Relaxed crystal structures

MnO2 (Fd-3m), relaxed in r2SCANh:
{"group": "Fd-3m", "origin": 2, "cell": {"a": 7.996}, "sites": [["Mn", "16d", 0.5, 0.5, 0.5], ["O", "32e", 0.264, 0.264, 0.264]]}

MnO2 (P42/mnm), relaxed in r2SCANh:
{"group": "P4_2/mnm", "cell": {"a": 4.368, "c": 2.856}, "sites": [["Mn", "2a", 0, 0, 0], ["O", "4f", 0.3053, 0.3053, 0]]}

MnO2 (R-3m), relaxed in r2SCAN+U:
{"group": "R-3m", "cell": {"a": 2.87, "c": 13.9}, "sites": [["Mn", "3a", 0, 0, 0], ["O", "6c", 0, 0, 0.2654]]}

Mn3O8 (R-3m), relaxed in r2SCAN+U:
{"group": "R-3m", "cell": {"a": 5.66, "c": 13.123}, "sites": [["Mn", "9e", 0.5, 0, 0], ["O", "6c", 0, 0, 0.2588], ["O", "18h", 0.1772, 0.8228, 0.0752]]}
